Relaxed surfaces of YRh2Si2 (I4/mmm)

Miller indices refer to the conventional cell with roughly a = 4.0 Å, c = 10.0 Å. A slab's termination, or an adsorbate's site, needn't be the most stable one. Unless it was free, the lattice is the bulk crystal's, which may come from another functional.

A (001) slab (4 Rh, 4 Si and 2 Y atoms), relaxed in RPBE with the first 5 atoms held:
10
Lattice="4.082 0 0 0 4.082 0 0 0 24.139" pbc="T T F"
Y 0 0 6.664
Si 2.041 2.041 7.539
Rh 2.041 0 8.917
Rh 0 2.041 8.917
Si 0 0 10.205
Y 2.041 2.041 11.364
Si 0 0 12.686
Rh 2.041 0 13.913
Rh 0 2.041 13.913
Si 2.041 2.041 15.098

A (001) slab (4 Rh, 4 Si and 2 Y atoms), relaxed in RPBE with the first 5 atoms held:
10
Lattice="4.082 0 0 0 4.082 0 0 0 24.139" pbc="T T F"
Si 2.041 2.041 6.545
Rh 2.041 0 7.728
Rh 0 2.041 7.728
Si 0 0 8.977
Y 2.041 2.041 10.205
Si 0 0 11.403
Rh 2.041 0 12.73
Rh 0 2.041 12.73
Si 2.041 2.041 14.099
Y 0 0 14.969

A (001) slab with H added as an adsorbate (1 H, 16 Rh, 16 Si and 8 Y atoms), relaxed in RPBE with the first 20 atoms held:
41
Lattice="8.164 0 0 0 8.164 0 0 0 24.139" pbc="T T F"
Si 2.041 2.041 6.545
Si 6.123 2.041 6.545
Si 2.041 6.123 6.545
Si 6.123 6.123 6.545
Rh 2.041 0 7.728
Rh 6.123 0 7.728
Rh 0 2.041 7.728
Rh 4.082 2.041 7.728
Rh 2.041 4.082 7.728
Rh 6.123 4.082 7.728
Rh 0 6.123 7.728
Rh 4.082 6.123 7.728
Si 0 0 8.977
Si 4.082 0 8.977
Si 0 4.082 8.977
Si 4.082 4.082 8.977
Y 2.041 2.041 10.205
Y 6.123 2.041 10.205
Y 2.041 6.123 10.205
Y 6.123 6.123 10.205
Si 0 4.087 11.409
Si 4.082 4.101 11.407
Si 4.082 8.145 11.407
Si 0 8.159 11.409
Rh 0 2.041 12.725
Rh 4.082 2.041 12.667
Rh 2.037 4.098 12.726
Rh 6.127 4.098 12.726
Rh 0 6.123 12.745
Rh 2.037 8.148 12.726
Rh 6.127 8.148 12.726
Rh 4.082 6.123 12.754
Si 2.082 2.041 14.019
Si 6.082 2.041 14.019
Si 2.006 6.123 14.141
Si 6.158 6.123 14.141
Y 4.082 4.095 14.946
Y 4.082 8.151 14.946
Y 0 0.175 15.089
Y 0 3.907 15.089
H 0 2.041 16.314

A (001) slab with H added as an adsorbate (1 H, 16 Rh, 16 Si and 8 Y atoms), relaxed in RPBE with the first 20 atoms held:
41
Lattice="8.164 0 0 0 8.164 0 0 0 24.139" pbc="T T F"
Y 0 0 6.664
Y 4.082 0 6.664
Y 0 4.082 6.664
Y 4.082 4.082 6.664
Si 2.041 2.041 7.539
Si 6.123 2.041 7.539
Si 2.041 6.123 7.539
Si 6.123 6.123 7.539
Rh 2.041 0 8.917
Rh 6.123 0 8.917
Rh 0 2.041 8.917
Rh 4.082 2.041 8.917
Rh 2.041 4.082 8.917
Rh 6.123 4.082 8.917
Rh 0 6.123 8.917
Rh 4.082 6.123 8.917
Si 0 0 10.205
Si 4.082 0 10.205
Si 0 4.082 10.205
Si 4.082 4.082 10.205
Y 6.123 2.039 11.341
Y 2.041 6.122 11.341
Y 2.041 2.04 11.381
Y 6.123 6.121 11.376
Si 0.005 0.002 12.689
Si 4.077 0.002 12.689
Si 0.005 4.073 12.689
Si 4.077 4.073 12.689
Rh 6.123 0.004 13.911
Rh 4.09 2.037 13.919
Rh 8.156 2.037 13.919
Rh 2.041 4.086 13.918
Rh 6.123 4.072 13.911
Rh 0.007 6.119 13.911
Rh 4.075 6.119 13.911
Rh 2.041 8.152 13.919
Si 6.123 2.038 15.119
Si 2.041 6.119 15.119
Si 6.123 6.12 15.077
Si 2.041 2.037 15.153
H 2.041 2.037 16.661

A (001) slab with CO added as an adsorbate (1 C, 1 O, 16 Rh, 16 Si and 8 Y atoms), relaxed in RPBE with the first 20 atoms held:
42
Lattice="8.164 0 0 0 8.164 0 0 0 24.139" pbc="T T F"
Si 2.041 2.041 6.545
Si 6.123 2.041 6.545
Si 2.041 6.123 6.545
Si 6.123 6.123 6.545
Rh 2.041 0 7.728
Rh 6.123 0 7.728
Rh 0 2.041 7.728
Rh 4.082 2.041 7.728
Rh 2.041 4.082 7.728
Rh 6.123 4.082 7.728
Rh 0 6.123 7.728
Rh 4.082 6.123 7.728
Si 0 0 8.977
Si 4.082 0 8.977
Si 0 4.082 8.977
Si 4.082 4.082 8.977
Y 2.041 2.041 10.205
Y 6.123 2.041 10.205
Y 2.041 6.123 10.205
Y 6.123 6.123 10.205
Si 4.12 4.092 11.422
Si 8.125 4.101 11.425
Si 8.124 8.145 11.423
Si 4.121 8.153 11.423
Rh 2.046 4.152 12.644
Rh 2.046 8.094 12.641
Rh 4.119 2.041 12.7
Rh 8.132 2.041 12.686
Rh 6.122 4.097 12.783
Rh 0.005 6.124 12.776
Rh 4.082 6.123 12.755
Rh 6.123 8.149 12.785
Si 2.027 2.041 13.78
Si 6.139 2.041 14.117
Si 2.055 6.123 14.167
Si 6.112 6.123 14.167
Y 0.132 0.123 15.05
Y 0.126 3.961 15.044
Y 3.908 0.233 15.154
Y 3.913 3.85 15.152
C 1.967 2.028 15.695
O 3.235 2.044 16.391

A (001) slab with CO added as an adsorbate (1 C, 1 O, 16 Rh, 16 Si and 8 Y atoms), relaxed in RPBE with the first 20 atoms held:
42
Lattice="8.164 0 0 0 8.164 0 0 0 24.139" pbc="T T F"
Si 2.041 2.041 6.545
Si 6.123 2.041 6.545
Si 2.041 6.123 6.545
Si 6.123 6.123 6.545
Rh 2.041 0 7.728
Rh 6.123 0 7.728
Rh 0 2.041 7.728
Rh 4.082 2.041 7.728
Rh 2.041 4.082 7.728
Rh 6.123 4.082 7.728
Rh 0 6.123 7.728
Rh 4.082 6.123 7.728
Si 0 0 8.977
Si 4.082 0 8.977
Si 0 4.082 8.977
Si 4.082 4.082 8.977
Y 2.041 2.041 10.205
Y 6.123 2.041 10.205
Y 2.041 6.123 10.205
Y 6.123 6.123 10.205
Si 4.1 4.1 11.42
Si 8.151 4.121 11.423
Si 8.123 8.123 11.407
Si 4.121 8.151 11.423
Rh 8.099 2.035 12.636
Rh 2.035 8.099 12.636
Rh 4.113 2.04 12.718
Rh 2.04 4.113 12.718
Rh 6.126 0.001 12.779
Rh 6.127 4.09 12.757
Rh 0.001 6.126 12.779
Rh 4.09 6.127 12.757
Si 2.002 2.002 13.773
Si 6.124 2.053 14.145
Si 2.053 6.124 14.145
Si 6.134 6.134 14.164
Y 3.944 0.138 15.055
Y 0.193 0.193 15.115
Y 0.138 3.944 15.055
Y 4.051 4.051 15.092
C 1.805 1.805 15.767
O 2.685 2.685 16.328
